Relaxed structures: amorphous Sn69In22Si9 oxide

A learned potential made each cell by melting and quenching, and DFT then relaxed it at 0 K.

A cell of the glass, with its volume free (In8O66Si3Sn24), relaxed in r2SCAN+rVV10:
101
Lattice="10.9327 0 0 0 10.9327 0 0 0 10.9327" pbc="T T T"
O 7.215 7.878 0.139
O 10.046 2.339 0.246
O 2.022 2.756 0.447
O 4.651 3.484 0.432
Sn 10.622 4.192 0.627
In 8.213 1.314 0.651
O 7.593 3.308 0.938
O 0.986 5.715 0.94
O 1.029 8.786 0.961
O 5.925 10.668 0.981
O 9.13 5.5 1.298
Sn 3.025 5.673 1.328
O 1.109 0.552 1.462
O 5.017 6.154 1.494
In 10.611 7.282 1.706
In 7.496 9.192 1.704
O 3.167 9.754 1.718
Si 1.575 9.992 1.905
O 8.216 0.141 2.37
Sn 1.964 2.274 2.394
O 0.245 3.427 2.4
O 2.856 4.231 2.703
Sn 7.733 4.333 2.708
O 9.17 8.496 2.68
Sn 4.704 10.447 2.721
O 3.787 1.414 2.839
O 5.833 8.724 2.926
O 5.98 3.552 3.149
O 3.097 6.869 3.143
O 7.176 6.169 3.425
Sn 5.31 6.831 3.357
O 1.087 9.8 3.458
O 8.695 2.581 3.624
O 0.338 7.319 3.722
O 9.341 4.96 3.844
O 5.994 0.582 4.087
Sn 7.987 0.835 4.217
O 1.04 1.869 4.181
Sn 4.96 2.404 4.331
Sn 10.531 3.437 4.316
Sn 2.092 8.275 4.414
Sn 10.045 8.896 4.444
O 3.753 9.464 4.445
Sn 2.784 5.159 4.642
O 4.744 5.69 4.942
O 9.598 10.818 4.926
O 3.27 3.24 4.976
O 0.947 4.652 5.177
In 8.521 6.156 5.253
O 3.924 0.956 5.575
O 2.409 6.833 5.743
O 8.651 8.139 5.653
Sn 2.138 1.749 5.843
O 0.569 8.638 5.879
O 5.912 3.202 5.989
O 6.026 8.954 6.014
O 10.109 2.718 6.151
O 7.84 1.042 6.347
Sn 4.523 10.15 6.311
O 0.87 0.349 6.5
O 6.952 6.043 6.53
O 9.773 5.5 6.832
Sn 9.837 0.802 6.856
In 0.718 6.413 6.942
Sn 5.289 5.083 7.003
O 3.302 4.861 7.073
O 3.04 9.414 7.283
Sn 6.845 7.907 7.44
Sn 6.563 2.086 7.566
Sn 1.097 9.598 7.613
O 2.294 2.4 7.651
O 5.335 0.469 7.823
O 9.931 9.973 7.908
Sn 9.892 3.815 7.974
Si 2.41 3.943 8.07
O 0.924 4.594 8.105
O 5.279 6.842 8.239
O 7.957 3.352 8.305
O 10.338 1.839 8.543
O 5.411 3.575 8.473
O 8.447 7.389 8.548
O 1.072 7.791 8.51
O 6.993 9.59 8.88
O 3.029 3.939 9.535
Sn 8.898 9.179 9.478
O 1.415 10.357 9.475
O 9.8 4.83 9.785
O 6.757 1.524 9.895
Sn 5.36 10.823 9.866
O 4.362 9.096 10.002
O 3.855 1.245 10.138
In 2.3 8.518 10.145
O 6.719 5.477 10.178
In 0.249 0.859 10.319
Sn 6.347 3.554 10.285
Sn 8.498 6.319 10.363
In 5.287 7.172 10.389
Si 3.451 2.736 10.55
O 3.215 6.695 10.582
O 9.834 7.787 10.686
O 9.301 10.667 10.715

A cell of the glass, with its volume free (In8O66Si3Sn24), relaxed in r2SCAN+rVV10:
101
Lattice="10.7731 0 0 0 10.7731 0 0 0 10.7731" pbc="T T T"
O 6.153 7.079 0.132
O 1.025 9.053 0.109
Sn 10.514 4.903 0.206
O 1.988 5.264 0.16
O 9.229 2.198 0.361
O 9.543 10.256 0.433
In 3.022 2.897 0.473
O 3.674 7.208 0.818
Sn 10.032 8.242 0.766
Sn 7.592 3.149 1.041
In 0.107 1.14 1.247
O 4.115 1.207 1.192
Si 6.613 8.097 1.325
O 5.979 9.56 1.263
Si 2.974 5.844 1.365
O 8.201 7.749 1.441
O 0.482 3.524 1.633
In 2.323 8.702 1.646
O 3.783 4.46 1.724
O 10.382 6.268 1.701
O 6.417 4.594 1.994
O 7.307 1.761 2.534
O 0.291 8.653 2.479
O 1.589 0.393 2.627
O 8.766 4.172 2.65
O 2.221 6.502 2.628
O 6.134 7.491 2.809
O 3.72 9.414 2.887
In 7.819 5.991 3.044
Sn 3.616 0.637 3.134
O 8.265 9.991 3.054
O 9.855 1.398 3.245
Si 8.264 0.81 3.411
Sn 5.199 3.976 3.386
Sn 10.409 3.513 3.491
Sn 0.434 6.895 3.497
O 3.884 2.529 3.601
O 5.391 0.151 4.09
O 9.246 7.09 4.127
Sn 5.237 8.857 4.072
O 1.225 2.604 4.277
O 0.497 5.126 4.517
Sn 0.812 0.634 4.621
O 4.126 4.883 4.749
Sn 8.684 8.902 4.683
O 6.412 3.061 4.789
O 1.28 7.991 4.88
O 6.937 5.587 5.004
O 2.786 0.431 5.066
O 8.017 0.761 5.051
O 10.299 9.967 5.15
O 4.121 7.654 5.175
O 6.782 8.611 5.292
In 2.892 3.295 5.381
O 9.425 3.481 5.416
Sn 6.183 1.259 5.684
Sn 7.62 4.064 6.194
In 5.198 6.109 6.169
Sn 2.403 7.465 6.329
O 0.429 1.227 6.514
Sn 10.746 4.678 6.46
O 4.373 2.27 6.592
O 8.732 8.476 6.724
O 5.581 10.448 6.759
O 1.542 3.551 7.012
O 3.132 5.686 6.96
In 3.59 0.287 7.122
O 0.583 6.482 7.171
In 9.851 10.582 7.169
O 7.037 2.335 7.283
O 9.019 5.227 7.327
O 2.715 9.16 7.271
O 6.174 4.735 7.611
Sn 6.772 8.933 7.599
O 5.278 7.589 7.661
Sn 9.658 7.217 8.087
O 10.708 9.016 8.327
O 8.051 10.399 8.282
Sn 5.33 2.895 8.435
O 2.016 0.487 8.48
Sn 0.964 2.191 8.552
O 9.924 1.379 8.702
O 7.719 7.173 8.717
Sn 2.593 5.294 8.902
O 4.655 1.115 9.002
O 2.521 7.341 9.019
O 3.337 3.404 9.149
Sn 1.777 9.319 9.083
O 0.529 4.231 9.151
O 5.879 9.3 9.41
O 4.595 5.735 9.478
Sn 6.767 5.582 9.605
Sn 4.502 7.753 9.685
Sn 8.534 0.659 9.939
O 10.237 6.823 9.998
O 6.242 3.666 10.119
O 3.505 9.52 10.325
Sn 5.172 0.026 10.613
O 1.4 1.851 10.559
O 6.812 1.232 10.685
O 8.431 4.796 10.717

A cell of the glass, with its volume free (In8O66Si3Sn24), relaxed in r2SCAN+rVV10:
101
Lattice="10.8131 0 0 0 10.8131 0 0 0 10.8131" pbc="T T T"
O 4.397 0.079 0.066
In 7.69 4.211 0.134
O 8.88 6.112 0.184
Sn 10.422 2.449 0.325
Sn 2.472 3.778 0.528
O 4.409 4.087 0.615
In 6.125 1.032 1.109
In 10.688 5.86 1.211
Sn 10.399 10.036 1.244
O 7.217 8.553 1.349
O 1.639 10.211 1.316
O 9.507 3.897 1.443
O 1.89 5.482 1.401
O 1.489 2.229 1.461
Sn 6.063 6.986 1.464
O 9.641 1.207 1.644
O 6.609 5.14 1.679
O 4.113 7.008 1.867
O 10.615 8.057 1.885
Sn 3.007 8.76 1.869
O 7.147 2.62 2.037
O 4.62 1.588 2.76
In 5.406 3.691 2.835
O 3.076 3.768 2.945
O 9.33 10.019 2.937
O 6.428 10.631 2.934
Sn 8.941 2.684 3.074
Sn 2.926 5.792 3.174
O 3.831 9.959 3.159
O 2.135 7.686 3.255
Sn 7.604 8.976 3.323
O 0.098 6.034 3.38
Sn 1.815 2.297 3.487
Si 10.318 7.574 3.47
Si 4.967 0.196 3.56
O 6.126 7.66 3.59
O 8.746 7.393 3.65
O 0.108 3.255 3.751
O 4.754 5.372 4.004
O 8.382 4.248 4.235
O 0.991 0.663 4.329
O 0.205 8.687 4.514
O 8.796 1.515 4.66
Sn 9.92 10.681 4.771
O 5.859 3.059 4.926
In 10.405 4.744 5.114
O 5.105 0.258 5.204
O 2.334 5.989 5.166
O 8.21 9.658 5.231
O 2.856 2.193 5.274
Sn 5.549 6.721 5.257
Sn 2.027 8.073 5.267
O 4.054 8.141 5.305
O 10.178 6.646 5.845
Sn 7.497 3.679 5.965
O 2.508 9.814 6.107
Sn 4.718 2.109 6.269
Sn 1.783 0.846 6.407
O 6.935 5.597 6.393
O 0.039 10.524 6.527
O 9.301 3.673 6.716
O 6.177 8.147 6.656
Sn 4.506 9.641 6.685
O 1.099 4.293 6.763
O 4.552 6.196 7.046
Sn 2.802 5.218 7.11
In 7.915 9.204 7.191
O 6.573 2.315 7.334
Si 10.659 7.015 7.29
O 1.513 7.321 7.284
O 3.72 0.753 7.396
O 4.007 3.588 7.476
O 10.076 8.467 7.873
O 8.745 0.182 8.043
O 0.759 1.638 7.971
O 6.081 10.344 8.053
Sn 6.2 6.529 8.241
In 10.63 3.658 8.277
O 10.173 5.954 8.416
O 4.057 8.646 8.395
Sn 10.639 10.569 8.571
O 7.787 7.707 8.668
Sn 7.315 1.223 8.919
O 1.704 9.857 9.02
O 2.854 5.729 9.09
O 6.485 4.854 9.254
Sn 2.35 7.723 9.28
In 4.777 3.576 9.418
O 8.959 2.699 9.669
Sn 9.493 7.505 9.744
Sn 5.38 9.398 9.851
O 2.982 2.29 9.982
O 6.313 2.391 10.225
O 5.694 7.418 10.171
O 0.658 3.93 10.261
O 0.659 7.335 10.307
O 9.679 9.481 10.273
Sn 2.423 0.404 10.416
O 0.332 0.738 10.361
O 6.995 10.634 10.436
O 3.35 8.64 10.761

A cell of the glass, with its volume free (In6O65Si4Sn24), relaxed in r2SCAN+rVV10:
99
Lattice="10.8163 0 0 0 10.8163 0 0 0 10.8163" pbc="T T T"
Sn 6.869 3.912 0.17
O 1.353 7.723 0.296
In 1.214 3.781 0.375
Sn 9.081 1.796 0.506
O 10.661 5.695 0.557
O 9.444 8.335 0.677
O 7.312 10.158 0.659
O 7.219 2.12 1.149
O 5.198 3.643 1.244
O 4.639 7.059 1.222
Sn 8.944 6.446 1.344
O 9.921 0.245 1.428
Sn 3.846 5.123 1.435
Si 1.022 6.749 1.573
O 2.131 10.459 1.571
In 5.044 1.656 1.742
O 10.29 3.019 1.697
O 7.37 5.294 1.711
Sn 3.571 8.842 1.671
O 2.609 3.103 1.769
O 1.926 5.443 1.863
Sn 8.616 9.591 2.088
O 4.801 10.489 2.183
O 7.741 7.726 2.517
O 2.011 7.857 2.594
O 10.602 6.838 2.722
Sn 5.993 6.814 2.885
In 0.644 0.069 2.966
O 4.676 5.346 3.234
Si 10.296 2.849 3.323
Si 2.446 2.904 3.364
O 4.689 8.339 3.435
O 7.476 10.523 3.39
O 10.11 9.364 3.513
O 3.672 1.853 3.568
O 0.989 2.117 3.57
O 9.445 1.566 3.818
O 10.011 4.178 4.126
Sn 5.445 10.11 4.056
Sn 0.776 8.026 4.215
O 5.993 1.312 4.364
O 2.481 4.054 4.449
O 1.593 9.904 4.628
Sn 7.903 1.004 4.915
O 6.129 6.59 4.952
In 3.873 5.483 5.147
O 2.212 6.973 5.268
O 6.665 9.21 5.335
Sn 4.368 1.939 5.477
O 4.091 10.687 5.549
O 5.105 3.792 5.662
O 7.952 2.781 5.938
O 10.564 7.761 5.936
Si 6.33 7.809 6.023
In 9.625 4.02 6.129
O 2.415 1.856 6.227
Sn 2.236 10.537 6.464
O 8.466 10.81 6.517
Sn 9.348 9.075 6.708
O 0.473 5.009 6.784
O 7.721 7.578 6.941
O 5.03 7.913 6.956
O 0.221 10.444 7.045
O 5.624 1.673 7.057
O 2.961 5.2 7.103
Sn 6.541 3.533 7.174
Sn 1.727 6.876 7.236
O 10.713 2.445 7.369
Sn 1.728 3.469 7.41
O 5.732 5.39 7.544
O 2.514 8.808 7.472
O 8.287 4.797 7.699
O 3.585 3.165 8.348
O 2.981 0.375 8.43
O 0.165 7.004 8.51
Sn 10.577 0.85 8.587
Sn 7.111 6.451 8.65
Sn 4.316 8.702 8.68
O 9.084 9.071 8.731
O 5.632 10.489 8.833
Sn 4.704 1.515 8.858
Sn 4.155 5.113 8.878
O 3.338 6.943 8.904
In 9.967 5.067 9.135
O 6.232 2.914 9.196
O 0.965 4.185 9.191
O 6.287 8.137 9.385
O 8.789 0.815 9.512
Sn 7.391 9.88 9.58
O 0.661 10.094 9.658
Sn 10.692 8.322 9.947
O 8.593 6.417 9.972
O 5.914 5.45 10.052
O 0.813 1.708 10.22
O 8.817 3.593 10.347
Sn 2.306 0.208 10.452
O 3.133 4.69 10.496
O 3.582 9.357 10.487
O 3.968 1.377 10.726

A cell of the glass, with its volume free (In8O66Si3Sn24), relaxed in r2SCAN+rVV10:
101
Lattice="10.9813 0 0 0 10.9813 0 0 0 10.9813" pbc="T T T"
In 10.409 0.217 0.096
O 4.966 9.416 0.128
O 5.942 4.061 0.171
O 7.321 7.425 0.201
O 0.914 1.779 0.342
In 7.619 2.686 0.596
Si 8.817 7.744 0.632
O 0.982 9.846 0.556
O 3.255 0.653 0.715
O 8.721 0.851 1.034
O 4.707 6.587 1
O 0.158 4.904 1.056
Si 1.218 6.145 1.237
O 9.241 9.234 1.217
Sn 4.297 4.56 1.314
O 2.997 8.634 1.634
Sn 5.093 1.064 1.802
O 9.121 6.674 1.819
O 2.542 5.591 2.024
Sn 2.011 1.673 2.086
O 3.685 2.781 2.052
O 8.949 3.435 2.223
Si 10.391 4.109 2.256
O 0.63 7.285 2.31
O 6.452 2.428 2.386
Sn 8.121 10.376 2.405
Sn 1.258 9.247 2.471
O 6.199 10.528 2.494
O 0.518 2.943 2.836
Sn 3.85 7.145 2.82
O 0.946 0.274 3.023
O 4.823 5.275 3.191
O 3.796 0.514 3.272
O 10.518 5.039 3.633
Sn 9.793 7.241 3.602
O 8.115 8.653 3.656
O 10.644 9.203 3.731
O 8.962 0.58 3.819
In 7.825 2.503 3.914
O 5.133 8.24 3.872
O 2.485 9.131 4.09
Sn 4.242 10.086 4.616
O 2.996 6.571 4.663
Sn 10.724 10.979 4.705
O 2.473 3.44 4.812
Sn 0.527 3.618 4.799
Sn 3.884 4.792 4.949
Sn 6.866 7.994 5.096
O 8.487 6.649 5.203
O 0.056 7.084 5.217
O 8.48 3.867 5.268
O 6.784 1.488 5.446
O 5.492 3.746 5.438
O 6.092 9.846 5.397
O 0.122 1.808 5.588
In 1.759 8.066 5.739
O 3.843 0.514 6.134
O 5.96 6.48 6.148
O 1.032 10.246 6.294
O 0.296 4.695 6.431
Sn 7.094 4.693 6.384
Sn 7.45 10.902 6.405
O 9.459 10.881 6.394
O 3.595 8.914 6.487
Sn 9.941 6.369 6.721
In 5.183 2.061 6.786
O 3.612 5.032 7.031
O 7.758 8.924 6.982
In 4.357 7.17 7.499
Sn 10.769 0.922 7.568
O 10.328 8.141 7.631
Sn 2.78 10.505 7.565
O 8.568 5.299 7.695
O 2.06 6.989 7.665
Sn 1.769 4.988 7.84
O 6.378 0.602 7.928
O 6.435 3.609 7.946
O 9.507 2.299 8.109
O 1.602 0.983 8.315
O 3.968 2.649 8.419
O 10.904 5.779 8.607
O 5.399 8.582 8.729
Sn 8.89 9.065 8.672
O 1.014 3.516 8.912
Sn 9.877 4.035 8.943
O 2.131 9.197 9.12
O 10.23 10.576 9.075
O 3.866 0.027 9.228
O 5.051 6.052 9.174
Sn 5.067 4.056 9.334
In 0.676 7.716 9.306
Sn 5.836 10.625 9.601
In 2.446 2.199 9.853
O 7.649 9.901 9.901
O 9.658 7.793 10.181
O 8.865 3.913 10.537
O 3.347 4.071 10.531
Sn 5.552 7.548 10.466
O 1.632 6.778 10.821
Sn 2.979 9.801 10.848
O 5.971 1.223 10.916

A cell of the glass, with its volume free (In8O66Si3Sn24), relaxed in r2SCAN+rVV10:
101
Lattice="10.9448 0 0 0 10.9448 0 0 0 10.9448" pbc="T T T"
O 9.161 8.638 0.301
Sn 8.62 10.661 0.328
O 2.046 1.301 0.462
O 1.529 9.135 0.534
In 5.423 8.454 0.552
O 8.512 1.629 0.712
Sn 10.229 5.034 0.884
O 6.751 6.814 1.125
O 5.464 1.9 1.244
O 6.691 10.07 1.285
Sn 2.71 5.757 1.448
O 3.679 7.503 1.403
O 3.795 10.281 1.654
O 3.721 4.155 1.825
O 1.013 4.839 1.941
O 9.203 6.305 2.137
O 9.701 3.711 2.287
O 6.836 4.081 2.25
Sn 9.251 8.307 2.316
O 9.514 10.307 2.281
Sn 8.191 2.489 2.414
Sn 5.502 0.209 2.562
In 2.181 1.179 2.585
Sn 2.622 8.819 2.586
Sn 5.04 3.208 2.892
Sn 7.181 5.97 2.938
O 1.653 7.131 3.146
O 4.034 1.454 3.348
O 1.452 10.274 3.319
O 0.498 1.725 3.539
O 6.583 1.827 3.491
O 5.288 6.278 3.527
O 7.651 7.928 3.459
In 0.254 3.876 3.753
O 10.504 8.448 3.859
O 4.087 8.662 3.922
O 8.996 1.448 3.977
Sn 10.5 10.865 4.138
O 6.329 10.37 4.334
Si 0.579 7.285 4.427
O 10.774 5.851 4.614
Si 4.609 7.272 4.622
O 7.742 5.152 4.721
O 4.776 3.851 4.766
O 1.755 3.583 5.126
Sn 7.512 0.886 5.192
O 8.8 10.113 5.17
Sn 7.364 8.74 5.258
O 9.922 3.459 5.471
O 3.462 6.542 5.479
O 5.765 7.694 5.737
O 1.098 7.892 5.806
O 3.323 1.367 6.009
In 6.386 4.164 6.103
Sn 9.361 5.282 6.075
O 0.043 0.336 6.205
Sn 3.362 3.353 6.181
O 6.355 2.064 6.324
O 8.997 7.271 6.251
In 0.441 2.381 6.446
O 8.442 0.986 7.067
Sn 2.567 7.456 7.067
O 3.389 9.28 7.226
O 5.663 10.564 7.197
O 7.472 8.841 7.338
O 4.712 4.141 7.42
O 7.92 4.624 7.375
Sn 3.721 0.267 7.535
O 1.975 2.887 7.735
O 2.253 5.469 7.722
Si 8.763 7.939 7.736
O 10.451 4.929 7.835
Sn 9.875 0.071 8.117
In 5.412 8.659 8.075
Sn 6.726 1.037 8.2
O 4.24 6.989 8.209
O 9.957 8.98 8.174
O 10.548 1.976 8.573
O 1.203 7.697 8.728
In 9.051 3.566 8.873
O 8.691 6.863 8.913
O 2.18 0.411 8.95
O 4.856 1.264 8.997
Sn 3.926 5.191 8.988
Sn 0.842 5.697 9.133
O 7.214 2.63 9.284
O 8.011 10.81 9.353
Sn 1.635 2.381 9.644
O 6.383 7.891 9.751
O 3.391 3.413 9.926
O 5.669 4.968 10.034
O 4.359 9.534 9.984
Sn 0.023 8.606 10.131
O 10.538 10.612 10.089
O 0.356 3.947 10.249
Sn 7.278 6.195 10.212
In 5.39 2.831 10.37
O 2.555 5.858 10.401
O 8.614 4.728 10.634
Sn 2.814 10.484 10.687
O 10.9 6.627 10.754
